Relaxed structures: Fm-3m Rb2Se(110) on P-4m2 AlInP2(112) [zincblende (110)]

1 cell of Rb2Se(110) on 1 of AlInP2(112), with [1-10] along [1-10]; the film is strained by +0.4% and +0.1% in the plane and −0.2% along its normal. The learned potential PET-MAD placed the film on the substrate, for up to three pairs of terminations. DFT then relaxed up to 6 Å on each side of the interface, with the rest of the substrate held and the rest of the film rigid, and the same atoms of each slab alone.

The interface (9 Al, 9 In, 18 P, 14 Rb and 7 Se atoms), relaxed in r2SCAN+rVV10:
57
Lattice="5.6563 0 0 0 8.0216 0 0 0 50.4" pbc="T T F"
P 4.181 5.844 7.457
P 3.98 2.04 7.62
In 5.264 7.989 8.137
Al 5.234 3.911 8.183
In 2.826 5.938 9.633
Al 2.815 1.945 9.681
P 1.394 3.85 9.659
P 1.422 0.022 9.851
P 4.225 1.855 11.634
In 5.631 3.963 11.776
P 4.2 6.053 11.804
Al 5.641 7.956 11.767
In 2.828 1.949 13.748
Al 2.828 5.96 13.748
P 1.414 7.875 13.658
P 1.414 4.045 13.838
P 4.242 5.881 15.664
P 4.242 2.051 15.844
Al 0 3.966 15.754
In 0 7.977 15.754
P 1.414 3.887 17.669
P 1.414 0.057 17.849
Al 2.828 1.972 17.759
In 2.828 5.983 17.759
P 4.205 1.881 19.706
Al 5.646 8.002 19.732
In 0.002 3.951 19.782
P 4.253 6.065 19.846
P 1.469 7.91 21.62
Al 2.815 5.936 21.754
In 2.853 2.036 21.878
P 1.369 4.073 21.924
In 5.226 7.882 23.216
Al 5.568 4.091 23.845
P 3.968 5.841 23.788
P 4.304 2.035 23.991
Rb 2.185 7.809 25.64
Se 0.732 4.558 26.073
Rb 3.498 3.354 26.808
Rb 0.276 6.492 28.765
Se 3.171 0.487 28.904
Rb 0.411 2.361 28.92
Rb 3.144 2.473 31.65
Se 0.316 4.478 31.65
Rb 3.144 6.483 31.65
Se 3.144 0.467 34.47
Rb 0.316 2.473 34.47
Rb 0.316 6.483 34.47
Rb 3.144 2.473 37.291
Se 0.316 4.478 37.291
Rb 3.144 6.483 37.291
Rb 0.31 2.45 40.062
Rb 0.313 6.506 40.065
Se 3.136 0.469 40.217
Se 0.304 4.48 42.757
Rb 3.139 2.593 42.964
Rb 3.135 6.367 42.969

The strained slab of Fm-3m Rb2Se(110) alone (14 Rb and 7 Se atoms), relaxed in r2SCAN+rVV10:
21
Lattice="5.6563 0 0 0 8.0216 0 0 0 30.24" pbc="T T F"
Rb 3.132 2.565 6.624
Rb 3.129 6.339 6.622
Se 0.298 4.451 6.834
Se 3.132 0.442 9.374
Rb 0.306 2.423 9.527
Rb 0.309 6.479 9.524
Rb 3.137 2.447 12.299
Se 0.309 4.453 12.299
Rb 3.137 6.458 12.299
Se 3.137 0.442 15.119
Rb 0.309 2.447 15.119
Rb 0.309 6.458 15.119
Rb 3.137 2.447 17.94
Se 0.309 4.453 17.94
Rb 3.137 6.458 17.94
Rb 0.304 2.425 20.711
Rb 0.307 6.481 20.714
Se 3.129 0.443 20.866
Se 0.297 4.454 23.405
Rb 3.132 2.568 23.613
Rb 3.129 6.342 23.618
